Crystal record: CoPtGe4 (R-3m)

The starting structure is a guess, made by putting other elements into a known structure and scaling its cell.

How was it computed?
r2SCAN: meta-GGA DFT (our DFT code), gave the structure
PBEsol: plane-wave DFT (our DFT code), relaxed for itself
PET-OMat-S: machine-learned potential, relaxed for itself

Computing times, on virtual CPUs of a shared AMD EPYC server
Method | k-points | One run
r2SCAN (our DFT code) | 11×11×11 | 92 s on 1 CPU
r2SCAN (VASP) | 11×11×11 | not given
PBEsol (our DFT code) | 11×11×11 | 64 s on 1 CPU
r2SCAN+rVV10 (our DFT code) | 11×11×11 | 62 s on 1 CPU
HSE06 (our DFT code) | 10×10×10 | 55 s on 12 CPUs
PET-OMat-S | n/a | under 1 s on 1 CPU
One run is the wall time to compute the 6-atom cell from scratch, at fixed geometry with those k-points, plus any analysis of its bands, orbitals and charges, which differs between methods.

The properties listed below are for a state with no moment on Co. The density of states is a broadened average over interpolated bands, and can be 20% or more from the value at the Fermi level itself.

Where are the atoms?
data_CoPtGe4
_symmetry_space_group_name_H-M 'R-3m'
_symmetry_Int_Tables_number 166
_cell_length_a 4.064
_cell_length_b 4.064
_cell_length_c 20.541
_cell_angle_alpha 90
_cell_angle_beta 90
_cell_angle_gamma 120
loop_
_atom_site_label
_atom_site_fract_x
_atom_site_fract_y
_atom_site_fract_z
Co1 0 0 0
Ge1 0 0 0.1165
Ge2 0 0 0.3698
Pt1 0 0 0.5

What does the calculation predict?
Property | r2SCAN | PBEsol | PET-OMat-S
Formation energy (eV/atom) | −0.157 | −0.288 | −0.237
Volume per atom (Å³) | 16.32 | 16.20 | 16.80
Bulk modulus (GPa) | n/a | 137 | 119
Density of states at E_F (states/eV per atom) | 0.24 | 0.27 | n/a
Shear modulus (GPa) | n/a | 35 | 32
Debye temperature from elasticity (K) | n/a | 257 | 247
Highest phonon at Γ (cm⁻¹) | n/a | 255 | 228

It has no band gap in r2SCAN, and the states at the Fermi level are mainly Ge p and Co d. It has none in HSE06 either.

What is known of its stability?
At 0 K, PBEsol finds no imaginary vibration at the zone centre.